Relaxed structures: amorphous Sn65Ga29In6 oxide

A learned potential made each cell by melting and quenching, and DFT then relaxed it at 0 K.

A cell of the glass, with its volume free (Ga10In2O64Sn23), relaxed in r2SCAN+rVV10:
99
Lattice="10.6947 0 0 0 10.6947 0 0 0 10.6947" pbc="T T T"
Sn 8.272 1.489 0.015
O 1.493 1.336 0.136
O 7.651 3.401 0.103
O 0.693 4.241 0.196
O 2.73 7.995 0.225
Sn 1.78 6.077 0.324
O 5.708 8.408 0.39
O 4.43 2.205 0.986
In 10.204 8.95 0.956
Ga 7.187 4.79 1.241
O 7.079 0.653 1.42
Sn 0.738 2.656 1.59
O 9.439 1.736 1.698
O 3.264 10.279 1.662
Sn 4.039 4.166 1.82
Sn 4.091 8.274 1.767
O 3.314 6.211 1.912
Ga 6.896 8.459 1.934
Sn 5.082 0.716 2.208
O 8.65 8.596 2.243
O 8.182 5.805 2.308
O 0.841 6.234 2.257
O 2.354 3.502 2.465
O 5.885 4.34 2.472
O 5.758 7.07 2.545
O 5.568 9.538 2.672
O 0.407 9.496 2.767
O 10.386 3.703 2.956
Sn 8.179 1.165 3.163
Sn 9.853 5.593 3.225
O 0.924 1.488 3.354
Sn 2.098 10.535 3.36
O 3.077 8.265 3.554
O 6.293 1.523 3.723
Sn 2.238 6.336 3.71
O 3.818 0.922 3.814
Ga 9.66 8.845 3.941
O 3.935 5.074 4.061
Sn 5.817 5.97 4.161
O 8.238 10.186 4.25
O 10.166 7.143 4.352
Sn 0.251 2.964 4.831
O 9.223 1.86 4.861
O 1.491 4.663 4.883
O 7.533 7.193 4.991
O 9.595 4.637 5.072
Ga 5.102 0.88 5.223
Ga 3.234 3.787 5.291
O 6.85 4.735 5.302
O 2.207 10.02 5.298
O 4.79 2.833 5.55
Ga 3.518 8.514 5.537
O 5.159 9.647 5.48
O 2.011 7.085 5.558
O 4.905 7.111 5.643
O 10.121 9.473 5.678
O 2.039 2.326 5.789
Sn 8.736 0.281 6.143
Sn 8.49 5.765 6.258
Sn 6.437 8.296 6.316
O 6.868 1.334 6.402
Sn 6.417 3.28 6.598
O 3.239 4.819 6.873
Sn 1.349 5.677 6.888
Sn 1.008 9.619 6.867
O 4.393 0.823 7.052
O 10.178 6.671 7.131
O 7.58 9.731 7.188
O 10.29 0.782 7.281
O 2.715 8.599 7.327
Ga 2.804 1.72 7.367
O 8.12 4.022 7.435
O 0.466 3.963 7.47
O 7.347 6.859 7.635
Sn 5.876 0.164 8.233
O 1.894 0.332 8.23
O 5.538 8.866 8.234
O 5.713 3.981 8.359
O 0.105 9.084 8.601
Sn 3.867 4.801 8.761
O 3.178 2.741 8.871
O 1.891 5.893 8.905
O 4.561 6.695 8.945
Sn 9.704 7.341 8.98
O 7.176 1.285 9.096
Sn 0.178 0.637 9.224
Ga 10.544 4.041 9.203
Ga 7.493 4.418 9.189
In 3.548 8.678 9.157
O 9.214 5.353 9.38
Sn 6.402 7.383 9.478
O 9.854 2.337 9.605
O 4.339 0.027 9.706
O 8.202 8.139 9.968
Ga 3.333 1.487 10.302
O 6.612 5.62 10.383
O 9.571 10.551 10.499
O 3.438 4.704 10.691
O 0.116 7.266 10.658

A cell of the glass, with its volume free (Ga10In2O64Sn23), relaxed in r2SCAN+rVV10:
99
Lattice="10.7115 0 0 0 10.7115 0 0 0 10.7115" pbc="T T T"
In 7.553 1.841 0.144
O 8.18 6.505 0.138
Ga 6.41 6.987 0.054
O 2.659 1.86 0.189
Ga 1.589 3.364 0.47
Ga 10.405 10.439 0.52
Ga 4.406 1.414 0.627
O 9.916 8.64 0.628
Sn 9.11 4.759 0.682
O 4.911 6.093 0.732
O 4.356 8.906 0.693
O 10.422 3.241 0.804
O 6.101 0.596 0.922
O 7.378 3.753 1.197
O 4.657 3.263 1.251
O 7.049 8.406 1.308
Sn 3.555 7.319 1.735
O 0.727 0.445 1.948
O 8.814 1.511 1.993
Sn 5.633 9.686 2.022
Sn 8.846 7.948 2.191
O 1.604 3.175 2.34
O 4.018 0.442 2.436
Ga 10.619 2.144 2.356
O 9.121 5.857 2.419
Sn 5.98 3.712 2.685
O 2.174 8.514 2.785
O 2.745 5.856 2.946
O 9.007 9.802 3.03
O 4.894 8.114 3.067
Sn 2.221 10.52 3.304
O 6.13 5.525 3.368
O 6.401 1.943 3.527
O 10.39 7.793 3.647
Sn 8.043 0.798 3.681
O 4.436 3.339 3.922
O 6.364 10.243 3.899
Sn 2.516 3.824 3.966
Sn 1.378 6.908 4.007
O 7.848 7.62 4.023
Sn 7.941 5.64 4.093
O 10.397 2.245 4.182
O 8.347 3.734 4.271
O 2.555 1.686 4.415
Sn 4.625 1.314 4.5
O 0.812 4.934 4.451
Ga 9.93 9.356 4.641
In 6.084 8.33 4.785
O 3.711 10.09 4.847
O 0.869 10.294 4.808
O 9.008 0.307 5.34
Sn 10.011 3.925 5.403
Ga 0.131 1.099 5.611
O 9.202 5.819 5.678
O 1.886 7.554 5.749
O 4.619 7.325 5.813
O 3.12 4.463 5.901
O 5.449 1.627 6.254
Sn 3.293 8.793 6.319
O 0.701 2.793 6.37
O 10.106 8.636 6.366
O 6.396 5.144 6.576
O 7.308 8.271 6.553
Ga 8.929 7.299 6.765
Sn 4.479 5.657 6.91
O 8.923 3.3 7.125
O 10.543 0.634 7.462
Sn 2.21 3.492 7.522
O 4.891 9.645 7.518
O 3.006 1.638 7.802
O 1.123 5.079 7.891
O 2.272 9.498 7.882
Sn 4.997 1.077 8.091
Sn 7.624 4.666 8.085
Sn 0.191 9.455 8.074
O 3.485 6.993 8.237
Sn 7.011 9.323 8.202
O 3.99 4.25 8.29
O 8.723 6.304 8.29
O 6.903 0.528 8.602
Sn 9.852 2.187 8.625
O 0.38 7.629 8.761
O 8.906 8.958 8.816
O 1.002 2.628 9.181
Ga 2.181 0.924 9.368
O 6.243 5.288 9.427
Sn 1.649 6.207 9.401
O 5.914 8.146 9.392
Sn 3.861 8.726 9.417
O 8.524 3.517 9.601
O 3.953 0.076 9.695
O 5.397 2.397 9.696
Ga 9.549 7.358 9.823
O 0.913 10.356 9.815
O 9.302 0.912 10.129
Sn 4.668 4.333 10.229
O 2.628 4.737 10.522
O 10.629 5.847 10.554
O 2.509 7.566 10.616

A cell of the glass, with its volume free (Ga10In2O64Sn23), relaxed in r2SCAN+rVV10:
99
Lattice="10.6704 0 0 0 10.6704 0 0 0 10.6704" pbc="T T T"
O 7.89 8.778 0.01
O 2.018 1.263 0.227
O 7.82 5.43 0.225
O 10.087 3.235 0.329
O 10.306 6.676 0.409
Sn 6.735 3.488 0.514
Ga 3.841 1.463 0.619
Sn 5.227 6.301 0.749
O 10.488 9.984 0.696
O 2.177 8.803 0.768
Sn 1.65 6.611 0.957
Sn 1.293 3.114 1.092
Sn 8.478 10.419 1.179
Sn 8.431 7.145 1.414
O 6.386 10.46 1.351
O 7.795 2.268 1.537
O 3.236 3.144 1.723
O 5.577 4.519 1.69
O 3.506 6.113 1.717
Sn 1.478 10.494 1.653
O 6.467 7.178 2.042
O 3.701 0.573 2.243
O 1.094 4.865 2.154
O 8.882 8.737 2.49
O 1.089 1.673 2.607
O 9.025 5.672 2.69
O 1.371 7.391 2.896
O 4.284 8.535 2.904
O 8.957 0.469 2.982
Sn 3.85 4.531 3.077
Sn 5.32 10.318 3.084
Ga 8.018 2.077 3.336
O 1.7 10.045 3.599
Ga 0.886 5.795 3.735
O 6.317 1.265 3.765
Ga 2.63 8.437 3.921
Sn 2.649 1.285 3.956
Sn 5.716 7.336 3.981
Ga 8.521 9.654 4.129
O 7.037 3.58 4.247
O 5.154 5.477 4.181
O 6.634 9.192 4.15
O 4.005 2.855 4.322
O 9.462 2.945 4.281
Sn 8.5 4.951 4.441
O 2.541 5.386 4.515
O 4.061 0.031 4.742
O 7.407 6.676 4.975
O 10.386 5.564 5.066
Sn 5.724 2.492 5.269
O 4.227 7.831 5.341
O 1.625 2.071 5.4
O 9.412 8.569 5.373
O 8.514 0.423 5.459
O 1.769 7.97 5.667
Sn 10.04 1.778 5.8
Ga 2.984 6.434 6.046
In 4.705 9.697 6.43
O 0.539 0.187 6.542
O 8.517 4.78 6.462
O 5.902 0.897 6.56
Sn 8.115 7.539 6.65
Sn 0.278 8.833 6.703
O 6.791 9.029 6.891
O 0.293 3.163 7.009
Sn 10.48 5.118 7.077
O 5.692 3.306 7.165
O 4.184 5.827 7.343
Sn 7.717 0.13 7.357
Sn 1.824 1.774 7.441
O 1.71 5.619 7.367
O 9.95 7.093 7.433
O 8.748 1.874 7.508
O 3.47 0.576 7.623
In 7.226 4.508 8.017
O 6.969 6.567 8.016
O 4.117 8.483 7.982
O 9.271 9.553 7.961
O 3.179 3.025 8.346
Sn 4.998 1.738 8.391
Ga 5.215 6.985 8.417
O 1.253 9.221 8.62
O 9.562 4.508 8.798
O 6.38 0.205 8.923
O 0.443 1.496 8.935
Sn 2.997 5.012 8.852
Ga 9.392 2.483 9.26
O 7.479 3.06 9.423
Sn 10.425 10.353 9.396
Sn 3.049 8.906 9.619
O 5.008 5.33 9.654
O 2.654 6.897 9.824
O 8.832 0.754 10.065
O 5.23 7.927 10.186
O 5.102 2.391 10.332
Ga 6.07 9.638 10.346
O 4.219 10.435 10.273
O 1.706 4.609 10.35
Ga 9.673 5.006 10.569

A cell of the glass, with its volume free (Ga10In2O62Sn22), relaxed in r2SCAN+rVV10:
96
Lattice="10.4618 0 0 0 10.4618 0 0 0 10.4618" pbc="T T T"
O 9.128 4.079 0.125
O 7.574 7.233 0.116
O 0.74 1.965 0.238
O 1.576 9.381 0.193
O 6.145 2.103 0.276
Sn 3.485 5.625 0.281
O 4.119 9.535 0.319
O 9.08 0.913 0.702
Sn 5.948 8.358 0.749
Sn 2.458 2.802 0.796
O 6.832 4.646 0.892
Ga 7.311 0.717 0.958
Ga 9.708 2.643 1.109
Sn 0.831 7.473 1.141
Sn 8.575 5.802 1.204
O 4.134 3.97 1.281
O 9.674 8.584 1.459
O 2.611 6.691 1.7
Ga 2.923 10.011 1.686
O 2.471 1.243 2.095
Sn 5.867 3.287 2.068
O 10.397 5.83 2.223
O 5.363 7.144 2.235
O 6.975 9.752 2.17
O 7.534 2.085 2.399
O 2.037 3.659 2.688
O 1.729 8.868 2.667
O 9.783 3.161 2.931
O 7.928 6.744 2.917
O 4.296 9.534 2.919
O 4.871 1.8 3.09
Sn 8.664 8.663 3.149
In 3.467 7.62 3.326
O 9.642 0.057 3.515
O 5.921 4.61 3.629
Sn 0.577 4.613 3.822
Ga 6.278 6.502 3.847
Sn 5.721 0.02 3.896
Sn 2.868 2.247 3.923
Sn 8.767 1.799 4.049
O 2.002 5.904 4.421
O 10.187 7.993 4.401
O 7.091 8.863 4.425
Sn 0.958 9.6 4.396
O 2.56 0.407 4.654
O 4.626 6.843 4.788
O 7.011 1.239 4.887
O 1.164 2.915 4.972
Ga 5.335 4.098 5.301
O 9.609 5.244 5.257
O 2.484 8.455 5.327
O 4.041 2.838 5.412
O 6.984 6.491 5.747
O 5.127 9.799 5.743
O 0.233 0.078 5.984
O 9.177 2.294 5.974
O 6.993 3.686 6.023
Sn 2.983 6.535 6.042
Ga 10.157 6.883 5.985
Sn 6.897 8.598 6.395
Sn 3.217 10.1 6.527
O 4.374 5.026 6.641
Ga 8.038 5.131 6.587
Sn 0.633 2.061 6.77
O 8.998 8.155 6.753
Sn 7.285 1.857 6.939
O 2.529 1.46 7.123
O 1.21 6.478 7.061
O 7.726 10.34 7.123
Ga 9.59 9.877 7.352
O 3.944 7.422 7.564
O 5.419 1.954 7.793
In 3.556 3.163 7.753
O 1.303 3.741 7.796
O 1.834 9.329 7.827
O 9.284 5.862 7.875
Sn 5.374 6.147 8.223
O 6.74 7.723 8.174
O 4.383 9.872 8.235
O 10.271 0.975 8.282
O 6.95 4.971 8.378
O 8.051 2.411 8.661
Sn 0.686 5.399 8.798
Ga 8.584 7.454 8.934
O 4.199 4.729 9.103
O 9.524 9.084 9.09
Sn 3.074 8.563 9.151
Sn 5.069 0.827 9.446
O 3.423 1.93 9.725
Ga 7.371 3.707 9.712
O 2.058 6.887 9.688
Sn 0.061 0.102 10.045
O 4.748 7.13 10.024
O 6.568 10.022 10.094
O 10.033 6.54 10.177
O 1.754 4.52 10.417

A cell of the glass, with its volume free (Ga10In2O62Sn22), relaxed in r2SCAN+rVV10:
96
Lattice="10.5678 0 0 0 10.5678 0 0 0 10.5678" pbc="T T T"
O 3.246 0.371 0.15
Sn 7.626 1.234 0.32
Ga 4.735 9.752 0.27
O 3.252 2.94 0.587
O 0.646 9.03 0.605
O 9.226 2.457 0.809
O 3.364 8.335 0.842
Sn 4.142 4.8 0.867
Sn 9.287 4.82 0.934
Sn 1.672 7.219 0.862
O 5.473 6.368 0.995
Sn 9.299 8.482 1.076
O 10.232 6.612 1.331
O 8.501 10.296 1.476
O 1.004 0.971 1.6
O 2.29 5.458 1.622
O 7.605 7.476 1.594
Sn 2.813 1.554 2.028
O 5.333 9.63 2.034
O 6.987 1.65 2.241
Ga 10.401 2.129 2.234
O 7.68 4.676 2.327
O 10.254 3.951 2.47
Ga 3.716 8.632 2.647
O 4.985 4.688 2.779
O 4.518 2.074 2.947
Sn 6.376 6.333 2.856
O 1.895 7.771 2.928
O 9.621 8.785 3.241
O 2.29 3.108 3.262
O 3.273 10.383 3.311
Ga 8.622 10.358 3.36
Sn 5.578 0.508 3.478
Sn 7.738 3 3.505
In 1.151 4.988 3.451
O 9.309 1.541 3.685
O 4.74 7.498 3.73
O 7.069 9.905 4.185
Sn 3.984 3.742 4.254
Sn 0.748 8.614 4.291
O 0.982 0.031 4.471
O 10.202 5.956 4.647
O 7.262 6.689 4.648
O 2.716 5.33 4.73
O 6.424 2.041 4.754
O 0.517 3.256 5.081
O 8.193 3.946 5.136
Ga 2.865 10.429 5.221
O 4.761 0.058 5.449
O 5.166 5.175 5.38
Sn 3.846 6.798 5.456
O 2.501 8.532 5.496
Ga 8.849 7.112 5.629
Sn 0.127 1.426 5.761
O 4.035 2.626 5.887
Ga 6.885 5.04 6.037
O 10.468 8.104 6.018
In 6.305 9.222 6.043
Sn 9.939 4.521 6.147
O 9.278 0.217 6.244
O 1.974 0.909 6.561
Sn 5.824 1.814 6.715
O 4.988 7.831 6.747
O 7.989 8.344 6.833
O 8.424 5.715 6.891
O 10.032 2.815 7.333
O 6.444 3.657 7.31
O 2.864 6.525 7.322
O 6.836 0.205 7.404
Ga 2.894 2.257 7.352
O 0.518 5.663 7.354
Sn 1.174 7.749 7.592
Sn 8.764 9.817 7.946
O 4.397 1.524 8.2
O 0.179 9.352 8.341
O 2.753 3.661 8.393
Sn 4.247 7.301 8.616
O 2.704 8.843 8.65
O 5.957 6.094 8.721
Sn 1.586 5.056 8.945
Ga 6.754 4.274 9.075
O 1.1 1.444 9.186
Sn 9.883 2.373 9.273
O 7.819 2.723 9.393
O 9.007 0.494 9.502
O 0.97 6.886 9.525
O 5.484 8.553 9.632
Sn 1.526 10.186 9.747
O 8.403 8.414 9.759
O 3.322 5.896 9.871
Ga 4.463 2.092 9.966
O 0.074 4.158 10.003
O 8 5.386 10.098
Sn 6.894 7.125 10.219
O 5.439 3.697 10.254
O 5.764 0.769 10.438

A cell of the glass, with its volume free (Ga10In2O64Sn23), relaxed in r2SCAN+rVV10:
99
Lattice="10.6966 0 0 0 10.6966 0 0 0 10.6966" pbc="T T T"
Ga 6.778 4.253 0.093
O 8.182 2.881 0.227
Sn 2.06 2.629 0.428
Sn 0.992 5.774 0.544
O 5.035 5.884 0.648
O 5.035 8.866 0.556
Sn 0.555 10.052 0.688
In 8.243 9.717 0.769
O 5.745 2.638 0.862
O 0.719 1.298 1.131
O 0.568 3.836 1.242
O 2.309 9.188 1.257
O 7.284 7.755 1.602
O 10.176 6.412 1.703
O 6.807 0.097 1.779
O 7.287 4.526 1.969
In 4.483 1.388 2.13
Sn 7.308 2.259 2.125
O 3.034 2.841 2.16
Ga 4.018 6.103 2.172
O 9.776 10.053 2.167
Ga 10.546 2.534 2.323
O 2.111 6.107 2.279
Sn 8.299 6.074 2.6
Sn 5.98 9.096 2.694
O 8.994 2.004 2.997
O 4.428 7.712 2.976
O 4.448 10.286 3.139
Sn 2.81 9.058 3.292
O 1.874 0.107 3.413
O 4.35 4.808 3.44
O 0.86 8.404 3.518
O 5.921 1.97 3.622
Sn 0.497 6.446 3.613
Ga 2.866 3.665 3.791
O 9.221 7.315 3.849
O 0.92 2.714 3.884
O 9.962 4.886 3.864
Sn 9.673 9.342 3.978
O 6.879 6.312 4.168
O 7.437 9.169 4.162
O 3.434 2.186 4.824
Ga 5.47 5.298 4.812
O 1.938 4.887 4.876
Sn 1.646 1.129 5.016
O 10.251 0.317 5.054
O 3.117 8.446 5.222
Sn 0.061 3.865 5.421
O 8.991 2.97 5.628
Sn 7.682 7.534 5.638
Sn 5.228 1.84 5.717
O 5.948 3.794 5.713
O 0.826 6.815 5.683
O 9.44 8.608 5.859
O 4.655 6.223 6.119
Sn 2.771 6.48 6.209
O 5.115 10.51 6.174
Sn 8.932 1.052 6.378
O 1.024 2.348 6.493
O 7.061 1.693 6.563
Ga 7.558 3.743 6.593
O 2.172 0.056 6.659
O 8.008 5.706 6.652
Ga 3.554 9.499 6.736
O 6.438 8.185 6.98
Sn 0.337 8.151 7.052
O 10.564 4.768 7.194
O 8.222 10.218 7.494
O 4.309 2.109 7.56
O 2.309 8.021 7.595
O 2.664 5.176 7.867
O 10.682 9.896 7.869
Sn 6.282 9.977 7.865
O 9.813 1.712 8.074
Sn 1.053 0.885 8.163
O 9.58 7.468 8.246
O 8.039 3.683 8.41
Ga 1.14 4.245 8.422
Sn 8.968 5.537 8.479
O 4.299 9.781 8.522
Ga 9.199 9.327 8.945
O 4.8 7.253 9.051
O 6.623 0.967 9.183
O 1.503 2.563 9.156
Ga 8.424 1.856 9.402
Sn 5 2.106 9.385
O 5.354 4.111 9.427
Sn 3.883 5.569 9.482
O 10.675 5.195 9.613
O 7.34 8.92 9.602
O 1.778 10.335 9.706
O 7.574 5.878 10.045
O 9.236 0.288 10.134
Sn 3.318 8.865 10.093
O 2.416 7.011 10.271
Sn 6.253 7.415 10.446
O 2.556 4.503 10.519
O 10.059 8.657 10.578
O 3.64 1.392 10.687
